Relaxed surfaces of IrCo3Ge3Se3Sb6 (R3)

Miller indices refer to the conventional cell with roughly a = 12.4 Å, c = 7.6 Å. A slab's termination, or an adsorbate's site, needn't be the most stable one. Unless it was free, the lattice is the bulk crystal's, which may come from another functional.

A (02-21) slab (6 Co, 6 Ge, 2 Ir, 12 Sb and 6 Se atoms), relaxed in RPBE with the first 12 atoms held:
32
Lattice="8.9169 0 0 0.0594 8.9167 0 0 0 21.8789" pbc="T T F"
Co 2.187 2.148 9.349
Co 2.355 6.73 9.335
Ir 6.823 2.108 9.514
Co 6.69 6.745 9.472
Sb 5.906 4.466 10.237
Sb 0.081 5.829 10.178
Ge 0.118 2.906 10.261
Sb 3.039 4.417 10.255
Sb 3.11 7.508 11.618
Ge 6.01 1.376 11.725
Sb 3.088 1.458 11.668
Se 5.982 7.601 11.68
Sb 7.616 3.01 7.099
Sb 7.427 5.977 7.113
Se 1.431 3.118 7.29
Ge 1.221 5.629 7.585
Se 4.548 7.513 8.526
Sb 4.456 1.279 8.705
Se 1.303 8.851 8.756
Ge 7.783 8.79 9.185
Se 0.094 3.014 13.124
Se 5.845 4.439 13.129
Ge 3.17 4.395 13.194
Sb 0.058 5.809 13.276
Co 6.733 2.258 13.714
Co 6.66 6.699 13.675
Co 2.287 2.272 13.848
Ir 2.464 6.648 13.926
Sb 7.612 8.891 14.408
Ge 4.646 7.543 14.525
Sb 1.457 0.049 14.694
Sb 4.544 1.482 14.724

A (02-21) slab (6 Co, 6 Ge, 2 Ir, 12 Sb and 6 Se atoms), relaxed in RPBE with the first 16 atoms held:
32
Lattice="8.9169 0 0 0.0594 8.9167 0 0 0 21.8789" pbc="T T F"
Sb 7.616 3.01 5.849
Sb 7.427 5.977 5.863
Se 1.431 3.118 6.04
Ge 1.221 5.629 6.335
Se 4.548 7.513 7.276
Sb 4.456 1.279 7.455
Se 1.303 8.851 7.506
Ge 7.783 8.79 7.935
Co 2.187 2.148 8.099
Co 2.355 6.73 8.085
Co 6.69 6.745 8.222
Ir 6.823 2.108 8.264
Sb 0.081 5.829 8.928
Ge 0.118 2.906 9.011
Sb 3.039 4.417 9.005
Sb 5.906 4.466 8.987
Sb 3.093 7.462 10.35
Ge 5.927 1.318 10.448
Sb 3.074 1.418 10.388
Se 5.918 7.578 10.377
Se 0.079 3.002 11.857
Ge 3.156 4.377 11.932
Se 5.823 4.424 11.856
Sb 0.039 5.795 12.021
Co 6.706 2.23 12.423
Co 6.633 6.691 12.382
Co 2.279 2.249 12.57
Ir 2.45 6.631 12.667
Sb 7.601 8.873 13.094
Ge 4.633 7.525 13.261
Sb 1.442 0.034 13.427
Sb 4.528 1.466 13.456

A (02-21) slab (6 Co, 6 Ge, 2 Ir, 12 Sb and 6 Se atoms), relaxed in RPBE with the first 16 atoms held:
32
Lattice="8.9169 0 0 0.0594 8.9167 0 0 0 21.8789" pbc="T T F"
Sb 1.457 0.049 5.935
Sb 4.544 1.482 5.905
Ge 4.646 7.543 6.104
Sb 7.612 8.891 6.221
Ir 2.464 6.648 6.703
Co 2.287 2.272 6.781
Co 6.733 2.258 6.915
Co 6.66 6.699 6.953
Ge 3.17 4.395 7.435
Sb 0.058 5.809 7.352
Se 0.094 3.014 7.505
Se 5.845 4.439 7.5
Ge 6.01 1.376 8.904
Se 5.982 7.601 8.949
Sb 3.088 1.458 8.961
Sb 3.11 7.508 9.011
Ge 0.14 2.953 10.288
Sb 0.063 5.849 10.298
Sb 3.101 4.439 10.356
Sb 5.967 4.498 10.431
Co 6.743 6.809 11.096
Ir 6.873 2.124 11.153
Co 2.202 2.174 11.251
Co 2.354 6.74 11.278
Ge 7.841 8.823 11.44
Sb 4.483 1.308 11.895
Se 1.341 8.869 11.886
Se 4.571 7.545 12.085
Ge 1.194 5.634 12.96
Se 1.462 3.152 13.32
Sb 7.653 3.059 13.533
Sb 7.441 6.031 13.48

A (02-21) slab with H added as an adsorbate (6 Co, 6 Ge, 1 H, 2 Ir, 12 Sb and 6 Se atoms), relaxed in RPBE with the first 16 atoms held:
33
Lattice="8.9169 0 0 0.0594 8.9167 0 0 0 21.8789" pbc="T T F"
Sb 7.616 3.01 5.849
Sb 7.427 5.977 5.863
Se 1.431 3.118 6.04
Ge 1.221 5.629 6.335
Se 4.548 7.513 7.276
Sb 4.456 1.279 7.455
Se 1.303 8.851 7.506
Ge 7.783 8.79 7.935
Co 2.187 2.148 8.099
Co 2.355 6.73 8.085
Co 6.69 6.745 8.222
Ir 6.823 2.108 8.264
Sb 0.081 5.829 8.928
Ge 0.118 2.906 9.011
Sb 3.039 4.417 9.005
Sb 5.906 4.466 8.987
Ge 5.914 1.311 10.441
Sb 3.069 1.372 10.368
Sb 3.071 7.428 10.37
Se 5.88 7.562 10.379
Se 0.078 2.99 11.865
Se 5.815 4.403 11.863
Ge 3.153 4.325 11.952
Sb 8.952 5.781 11.985
Co 6.696 2.215 12.422
Co 6.63 6.666 12.377
Co 2.272 2.207 12.54
Ir 2.433 6.537 12.807
Sb 7.581 8.847 13.111
Ge 4.623 7.461 13.27
Sb 1.42 0.007 13.359
Sb 4.513 1.436 13.441
H 2.03 5.848 14.223

A (02-21) slab with H added as an adsorbate (6 Co, 6 Ge, 1 H, 2 Ir, 12 Sb and 6 Se atoms), relaxed in RPBE with the first 16 atoms held:
33
Lattice="8.9169 0 0 0.0594 8.9167 0 0 0 21.8789" pbc="T T F"
Sb 7.616 3.01 5.849
Sb 7.427 5.977 5.863
Se 1.431 3.118 6.04
Ge 1.221 5.629 6.335
Se 4.548 7.513 7.276
Sb 4.456 1.279 7.455
Se 1.303 8.851 7.506
Ge 7.783 8.79 7.935
Co 2.187 2.148 8.099
Co 2.355 6.73 8.085
Co 6.69 6.745 8.222
Ir 6.823 2.108 8.264
Sb 0.081 5.829 8.928
Ge 0.118 2.906 9.011
Sb 3.039 4.417 9.005
Sb 5.906 4.466 8.987
Ge 5.907 1.311 10.439
Sb 3.064 1.417 10.392
Sb 3.085 7.461 10.36
Se 5.917 7.564 10.377
Se 5.811 4.406 11.836
Se 0.074 3.002 11.874
Ge 3.147 4.359 11.955
Sb 8.948 5.794 11.983
Co 6.693 2.233 12.408
Co 6.647 6.67 12.476
Co 2.265 2.24 12.579
Ir 2.429 6.611 12.674
Sb 7.63 8.905 13.031
Ge 4.608 7.526 13.24
Sb 1.435 0.016 13.463
Sb 4.528 1.459 13.475
H 6.949 6.206 13.869
